Relaxed structures: P63/mmc Nb2AlC(0001) on Fm-3m LiF(100)

7 cells of Nb2AlC(0001) on 8 of LiF(100), with [1-100] along [011]; the film is strained by +4.6% and +3.5% in the plane and −3.7% along its normal. The learned potential PET-MAD placed the film on the substrate, for up to three pairs of terminations. DFT then relaxed up to 6 Å on each side of the interface, with the rest of the substrate held and the rest of the film rigid, and the same atoms of each slab alone.

The interface (14 Al, 14 C, 72 F, 72 Li and 28 Nb atoms), relaxed in r2SCAN+rVV10:
200
Lattice="-5.6093 0 0 -2.8046 -11.2186 0 0 0 43.2" pbc="T T F"
F -7.007 -9.817 6.799
F -4.202 -9.817 6.799
F -7.007 -7.012 6.799
F -4.202 -7.012 6.799
F -4.202 -4.207 6.799
F -1.398 -4.207 6.799
F -4.202 -1.403 6.799
F -1.398 -1.403 6.799
Li -5.608 -8.416 6.881
Li -2.803 -8.416 6.881
Li -5.608 -5.611 6.881
Li -2.803 -5.611 6.881
Li -5.608 -2.807 6.881
Li -2.803 -2.807 6.881
Li -5.608 -0.002 6.881
Li -2.803 -0.002 6.881
Li -7.007 -9.815 8.815
Li -4.203 -9.815 8.815
F -5.607 -8.415 8.825
F -2.802 -8.415 8.825
Li -7.007 -7.01 8.815
Li -4.203 -7.01 8.815
F -5.607 -5.61 8.825
F -2.802 -5.61 8.825
Li -4.203 -4.205 8.815
Li -1.398 -4.205 8.815
F -5.607 -2.805 8.825
F -2.802 -2.805 8.825
Li -4.203 -1.401 8.815
Li -1.398 -1.401 8.815
F -5.607 -0.001 8.825
F -2.802 -0.001 8.825
F -7.012 -9.816 10.814
F -4.207 -9.816 10.814
Li -5.609 -8.414 10.814
Li -2.805 -8.414 10.814
F -7.012 -7.012 10.814
F -4.207 -7.012 10.814
Li -5.609 -5.609 10.814
Li -2.805 -5.609 10.814
F -4.207 -4.207 10.814
F -1.402 -4.207 10.814
Li -5.609 -2.805 10.814
Li -2.805 -2.805 10.814
F -4.207 -1.402 10.814
F -1.402 -1.402 10.814
Li -2.805 0 10.814
Li 0 0 10.814
Li -7.012 -9.816 12.798
Li -4.207 -9.816 12.798
F -5.609 -8.414 12.798
F -2.805 -8.414 12.798
Li -7.012 -7.012 12.798
Li -4.207 -7.012 12.798
F -5.609 -5.609 12.798
F -2.805 -5.609 12.798
Li -4.207 -4.207 12.798
Li -1.402 -4.207 12.798
F -5.609 -2.805 12.798
F -2.805 -2.805 12.798
Li -4.207 -1.402 12.798
Li -1.402 -1.402 12.798
F -2.805 0 12.798
F 0 0 12.798
F -7.012 -9.816 14.781
F -4.207 -9.816 14.781
Li -5.609 -8.414 14.781
Li -2.805 -8.414 14.781
F -7.012 -7.012 14.781
F -4.207 -7.012 14.781
Li -5.609 -5.609 14.781
Li -2.805 -5.609 14.781
F -4.207 -4.207 14.781
F -1.402 -4.207 14.781
Li -5.609 -2.805 14.781
Li -2.805 -2.805 14.781
F -4.207 -1.402 14.781
F -1.402 -1.402 14.781
Li -2.805 0 14.781
Li 0 0 14.781
Li -7.012 -9.816 16.764
Li -4.207 -9.816 16.764
F -5.609 -8.414 16.764
F -2.805 -8.414 16.764
Li -7.012 -7.012 16.764
Li -4.207 -7.012 16.764
F -5.609 -5.609 16.764
F -2.805 -5.609 16.764
Li -4.207 -4.207 16.764
Li -1.402 -4.207 16.764
F -5.609 -2.805 16.764
F -2.805 -2.805 16.764
Li -4.207 -1.402 16.764
Li -1.402 -1.402 16.764
F -2.805 0 16.764
F 0 0 16.764
Li -8.411 -11.215 18.741
Li -5.613 -11.216 18.745
F -7.011 -9.805 18.743
Li -5.608 -5.613 18.75
F -4.207 -4.217 18.743
Li -5.607 -2.808 18.741
Li -2.808 -2.807 18.745
F -4.208 -1.402 18.731
F -4.206 -9.814 18.76
Li -5.609 -8.413 18.752
Li -2.803 -8.41 18.75
F -7.01 -7.006 18.763
F -4.206 -7.016 18.762
Li -2.805 -5.61 18.752
F -1.401 -4.208 18.761
F -1.403 -1.402 18.75
F -8.379 -11.211 20.724
F -5.647 -11.216 20.729
Li -7.016 -9.8 20.728
Li -4.211 -4.221 20.727
F -5.575 -2.811 20.724
F -2.843 -2.806 20.729
Li -4.214 -1.401 20.704
Li -1.398 -1.402 20.727
Li -4.199 -9.838 20.754
F -5.621 -8.417 20.766
F -2.789 -8.405 20.766
Li -7.007 -6.986 20.764
Li -4.203 -7.035 20.762
F -5.593 -5.617 20.765
F -2.817 -5.604 20.765
Li -1.395 -4.184 20.755
F -1.393 -1.402 22.595
F -4.212 -9.947 22.691
F -1.408 -4.075 22.692
Li -5.604 -2.794 22.737
Li -2.812 -2.761 22.72
Li -5.604 -0.009 22.738
Li -2.811 -0.04 22.719
F -7.023 -9.724 22.849
Li -5.561 -8.513 22.764
Li -2.761 -8.367 22.781
F -4.227 -7.176 22.82
F -7.032 -6.842 22.821
Li -5.562 -5.657 22.78
Li -2.76 -5.509 22.764
F -4.218 -4.293 22.849
F -4.216 -1.399 22.838
Nb -7.045 -9.457 25.348
Nb -4.237 -4.553 25.349
Nb -4.234 -1.396 25.335
Nb -4.258 -10.974 25.405
Nb -4.251 -7.741 25.374
Nb -7.058 -6.266 25.373
Nb -1.454 -3.03 25.405
C -6.135 -11.022 26.52
C -3.314 -9.384 26.479
C -6.125 -7.828 26.501
C -3.319 -6.184 26.503
C -6.12 -4.627 26.477
C -3.33 -2.99 26.52
C -0.514 -1.396 26.463
Nb -7.994 -11.019 27.693
Nb -5.191 -9.406 27.696
Nb -2.383 -7.816 27.696
Nb -5.188 -6.2 27.694
Nb -2.386 -4.609 27.698
Nb -5.189 -2.997 27.692
Nb -2.389 -1.398 27.695
Al -4.248 -11.013 29.893
Al -7.052 -9.41 29.893
Al -4.248 -7.808 29.893
Al -7.052 -6.205 29.893
Al -4.248 -4.602 29.893
Al -1.443 -3 29.893
Al -4.248 -1.397 29.893
Nb -7.996 -11.012 32.05
Nb -5.191 -9.409 32.05
Nb -2.386 -7.806 32.05
Nb -5.191 -6.204 32.05
Nb -2.386 -4.601 32.05
Nb -5.191 -2.998 32.05
Nb -2.386 -1.396 32.05
C -6.126 -11.012 33.236
C -3.322 -9.409 33.236
C -6.126 -7.807 33.236
C -3.322 -6.204 33.236
C -6.126 -4.601 33.236
C -3.322 -2.999 33.236
C -0.517 -1.396 33.236
Nb -4.258 -11.014 34.426
Nb -7.063 -9.412 34.426
Nb -4.258 -7.809 34.426
Nb -7.063 -6.206 34.426
Nb -4.258 -4.604 34.426
Nb -1.453 -3.001 34.426
Nb -4.258 -1.398 34.426
Al -7.99 -11.013 36.575
Al -5.185 -9.41 36.575
Al -2.381 -7.808 36.575
Al -5.185 -6.205 36.575
Al -2.381 -4.602 36.575
Al -5.185 -3 36.575
Al -2.381 -1.397 36.575

The strained slab of P63/mmc Nb2AlC(0001) alone (14 Al, 14 C and 28 Nb atoms), relaxed in r2SCAN+rVV10:
56
Lattice="-5.6093 0 0 -2.8046 -11.2186 0 0 0 25.6" pbc="T T F"
Nb -4.266 -11.006 7.18
Nb -7.071 -9.403 7.18
Nb -4.266 -7.801 7.18
Nb -7.071 -6.198 7.18
Nb -4.266 -4.595 7.18
Nb -1.462 -2.993 7.18
Nb -4.266 -1.39 7.18
C -6.131 -11.008 8.269
C -3.326 -9.406 8.269
C -6.131 -7.803 8.269
C -3.326 -6.201 8.269
C -6.131 -4.598 8.269
C -3.326 -2.995 8.269
C -0.521 -1.393 8.269
Nb -7.997 -11.011 9.49
Nb -5.192 -9.408 9.49
Nb -2.388 -7.806 9.49
Nb -5.192 -6.203 9.49
Nb -2.387 -4.6 9.49
Nb -5.192 -2.998 9.49
Nb -2.388 -1.395 9.49
Al -4.249 -11.01 11.692
Al -7.054 -9.408 11.692
Al -4.249 -7.805 11.692
Al -7.054 -6.202 11.692
Al -4.249 -4.6 11.692
Al -1.445 -2.997 11.692
Al -4.249 -1.394 11.692
Nb -7.997 -11.009 13.849
Nb -5.192 -9.406 13.849
Nb -2.388 -7.803 13.849
Nb -5.192 -6.201 13.849
Nb -2.388 -4.598 13.849
Nb -5.192 -2.995 13.849
Nb -2.388 -1.393 13.849
C -6.128 -11.009 15.034
C -3.323 -9.407 15.034
C -6.128 -7.804 15.034
C -3.323 -6.201 15.034
C -6.128 -4.599 15.034
C -3.323 -2.996 15.034
C -0.519 -1.393 15.034
Nb -4.26 -11.011 16.225
Nb -7.064 -9.409 16.225
Nb -4.26 -7.806 16.225
Nb -7.064 -6.203 16.225
Nb -4.26 -4.601 16.225
Nb -1.455 -2.998 16.225
Nb -4.26 -1.395 16.225
Al -7.992 -11.01 18.374
Al -5.187 -9.407 18.374
Al -2.382 -7.805 18.374
Al -5.187 -6.202 18.374
Al -2.382 -4.599 18.374
Al -5.187 -2.997 18.374
Al -2.382 -1.394 18.374

The interface (14 Al, 14 C, 72 F, 72 Li and 28 Nb atoms), relaxed in r2SCAN+rVV10:
200
Lattice="-5.6093 0 0 -2.8046 -11.2186 0 0 0 43.2" pbc="T T F"
F -7.007 -9.817 6.758
F -4.202 -9.817 6.758
Li -5.608 -8.416 6.84
Li -2.803 -8.416 6.84
F -7.007 -7.012 6.758
F -4.202 -7.012 6.758
Li -5.608 -5.611 6.84
Li -2.803 -5.611 6.84
F -4.202 -4.207 6.758
F -1.398 -4.207 6.758
Li -5.608 -2.807 6.84
Li -2.803 -2.807 6.84
F -4.202 -1.403 6.758
F -1.398 -1.403 6.758
Li -5.608 -0.002 6.84
Li -2.803 -0.002 6.84
Li -7.007 -9.815 8.774
Li -4.203 -9.815 8.774
F -5.607 -8.415 8.785
F -2.802 -8.415 8.785
Li -7.007 -7.01 8.774
Li -4.203 -7.01 8.774
F -5.607 -5.61 8.785
F -2.802 -5.61 8.785
Li -4.203 -4.205 8.774
Li -1.398 -4.205 8.774
F -5.607 -2.805 8.785
F -2.802 -2.805 8.785
Li -4.203 -1.401 8.774
Li -1.398 -1.401 8.774
F -5.607 -0.001 8.785
F -2.802 -0.001 8.785
F -7.012 -9.816 10.774
F -4.207 -9.816 10.774
Li -5.609 -8.414 10.774
Li -2.805 -8.414 10.774
F -7.012 -7.012 10.774
F -4.207 -7.012 10.774
Li -5.609 -5.609 10.774
Li -2.805 -5.609 10.774
F -4.207 -4.207 10.774
F -1.402 -4.207 10.774
Li -5.609 -2.805 10.774
Li -2.805 -2.805 10.774
F -4.207 -1.402 10.774
F -1.402 -1.402 10.774
Li -2.805 0 10.774
Li 0 0 10.774
Li -7.012 -9.816 12.757
Li -4.207 -9.816 12.757
F -5.609 -8.414 12.757
F -2.805 -8.414 12.757
Li -7.012 -7.012 12.757
Li -4.207 -7.012 12.757
F -5.609 -5.609 12.757
F -2.805 -5.609 12.757
Li -4.207 -4.207 12.757
Li -1.402 -4.207 12.757
F -5.609 -2.805 12.757
F -2.805 -2.805 12.757
Li -4.207 -1.402 12.757
Li -1.402 -1.402 12.757
F -2.805 0 12.757
F 0 0 12.757
F -7.012 -9.816 14.74
F -4.207 -9.816 14.74
Li -5.609 -8.414 14.74
Li -2.805 -8.414 14.74
F -7.012 -7.012 14.74
F -4.207 -7.012 14.74
Li -5.609 -5.609 14.74
Li -2.805 -5.609 14.74
F -4.207 -4.207 14.74
F -1.402 -4.207 14.74
Li -5.609 -2.805 14.74
Li -2.805 -2.805 14.74
F -4.207 -1.402 14.74
F -1.402 -1.402 14.74
Li -2.805 0 14.74
Li 0 0 14.74
Li -7.012 -9.816 16.723
Li -4.207 -9.816 16.723
F -5.609 -8.414 16.723
F -2.805 -8.414 16.723
Li -7.012 -7.012 16.723
Li -4.207 -7.012 16.723
F -5.609 -5.609 16.723
F -2.805 -5.609 16.723
Li -4.207 -4.207 16.723
Li -1.402 -4.207 16.723
F -5.609 -2.805 16.723
F -2.805 -2.805 16.723
Li -4.207 -1.402 16.723
Li -1.402 -1.402 16.723
F -2.805 0 16.723
F 0 0 16.723
F -7.011 -9.816 18.71
F -4.207 -9.82 18.714
Li -5.609 -8.414 18.712
Li -2.804 -8.414 18.712
F -7.011 -7.008 18.716
F -4.206 -7.012 18.712
Li -5.606 -5.606 18.717
Li -2.807 -5.606 18.718
F -4.206 -4.206 18.717
F -1.403 -4.205 18.725
Li -5.605 -2.806 18.721
Li -2.808 -2.806 18.723
F -4.206 -1.405 18.716
F -1.403 -1.406 18.724
Li -5.606 -0.004 18.716
Li -2.808 -0.004 18.717
Li -7.012 -9.817 20.704
Li -4.205 -9.823 20.697
F -5.607 -8.418 20.692
F -2.804 -8.412 20.692
Li -7.01 -7.006 20.699
Li -4.207 -7.011 20.707
F -5.6 -5.61 20.703
F -2.813 -5.608 20.714
Li -4.207 -4.206 20.727
Li -1.403 -4.205 20.722
F -5.598 -2.806 20.716
F -2.816 -2.806 20.733
Li -4.207 -1.404 20.726
Li -1.402 -1.408 20.718
F -5.6 0 20.699
F -2.813 -0.002 20.709
Li -5.604 -8.428 22.636
Li -2.799 -8.403 22.635
Li -5.603 -11.214 22.679
Li -2.807 -11.202 22.662
F -7.018 -9.791 22.706
F -4.196 -9.817 22.682
F -7 -7.016 22.68
F -4.214 -7.04 22.712
Li -5.613 -5.627 22.668
Li -2.797 -5.616 22.691
F -1.391 -4.218 22.69
Li -5.618 -2.804 22.695
Li -2.794 -2.803 22.733
F -1.39 -1.39 22.685
F -4.222 -4.227 22.776
F -4.223 -1.381 22.763
Al -4.056 -4.3 25.694
Al -4.067 -1.301 25.7
Al -4.48 -10.732 25.799
Al -6.982 -9.443 25.767
Al -4.163 -7.359 25.761
Al -1.684 -6.071 25.788
Al -1.7 -2.765 25.767
Nb -5.226 -2.789 27.841
Nb -8.044 -10.829 27.869
Nb -5.226 -9.155 27.929
Nb -2.418 -7.639 27.931
Nb -5.24 -5.967 27.861
Nb -2.419 -4.405 27.963
Nb -2.422 -1.162 27.973
C -6.181 -10.782 29.107
C -3.363 -9.223 29.105
C -6.166 -7.571 29.104
C -3.373 -6.008 29.101
C -6.154 -4.379 29.098
C -3.376 -2.789 29.107
C -0.545 -1.2 29.102
Nb -4.297 -10.794 30.3
Nb -7.109 -9.202 30.299
Nb -4.306 -7.587 30.295
Nb -7.099 -5.998 30.298
Nb -4.31 -4.388 30.294
Nb -1.488 -2.79 30.298
Nb -4.311 -1.187 30.296
Al -8.051 -10.799 32.456
Al -5.246 -9.197 32.456
Al -2.441 -7.594 32.456
Al -5.246 -5.991 32.456
Al -2.441 -4.389 32.456
Al -5.246 -2.786 32.456
Al -2.441 -1.183 32.456
Nb -4.305 -10.802 34.635
Nb -7.11 -9.199 34.635
Nb -4.305 -7.596 34.635
Nb -1.5 -5.994 34.635
Nb -4.305 -4.391 34.635
Nb -1.5 -2.788 34.635
Nb -4.305 -1.186 34.635
C -6.174 -10.802 35.784
C -3.369 -9.2 35.784
C -6.174 -7.597 35.784
C -3.369 -5.994 35.784
C -6.174 -4.392 35.784
C -3.369 -2.789 35.784
C -0.565 -1.186 35.784
Nb -8.043 -10.803 36.922
Nb -5.239 -9.201 36.922
Nb -2.434 -7.598 36.922
Nb -5.239 -5.995 36.922
Nb -2.434 -4.393 36.922
Nb -5.239 -2.79 36.922
Nb -2.434 -1.188 36.922

The strained slab of P63/mmc Nb2AlC(0001) alone (14 Al, 14 C and 28 Nb atoms), relaxed in r2SCAN+rVV10:
56
Lattice="-5.6093 0 0 -2.8046 -11.2186 0 0 0 25.6" pbc="T T F"
Al -4.266 -10.798 7.226
Al -7.074 -9.194 7.227
Al -4.267 -7.591 7.226
Al -7.074 -5.989 7.226
Al -4.268 -4.387 7.226
Al -1.465 -2.785 7.226
Al -4.269 -1.182 7.227
Nb -8.017 -10.795 9.364
Nb -5.213 -9.192 9.363
Nb -2.408 -7.589 9.364
Nb -5.213 -5.987 9.364
Nb -2.408 -4.384 9.364
Nb -5.213 -2.781 9.364
Nb -2.408 -1.179 9.364
C -6.15 -10.796 10.562
C -3.346 -9.194 10.562
C -6.15 -7.591 10.562
C -3.346 -5.988 10.562
C -6.151 -4.386 10.562
C -3.346 -2.783 10.562
C -0.541 -1.18 10.562
Nb -4.281 -10.797 11.752
Nb -7.085 -9.194 11.752
Nb -4.281 -7.592 11.752
Nb -7.085 -5.989 11.752
Nb -4.281 -4.386 11.752
Nb -1.476 -2.784 11.752
Nb -4.281 -1.181 11.752
Al -8.028 -10.795 13.911
Al -5.224 -9.193 13.911
Al -2.419 -7.59 13.911
Al -5.224 -5.987 13.911
Al -2.419 -4.385 13.911
Al -5.224 -2.782 13.911
Al -2.419 -1.179 13.911
Nb -4.283 -10.798 16.09
Nb -7.088 -9.195 16.09
Nb -4.283 -7.592 16.09
Nb -7.088 -5.99 16.09
Nb -4.283 -4.387 16.09
Nb -1.478 -2.784 16.09
Nb -4.283 -1.182 16.09
C -6.152 -10.799 17.239
C -3.347 -9.196 17.239
C -6.152 -7.593 17.239
C -3.347 -5.99 17.239
C -6.152 -4.388 17.239
C -3.347 -2.785 17.239
C -0.543 -1.183 17.239
Nb -8.021 -10.8 18.377
Nb -5.217 -9.197 18.377
Nb -2.412 -7.594 18.377
Nb -5.217 -5.992 18.377
Nb -2.412 -4.389 18.377
Nb -5.217 -2.786 18.377
Nb -2.412 -1.184 18.377
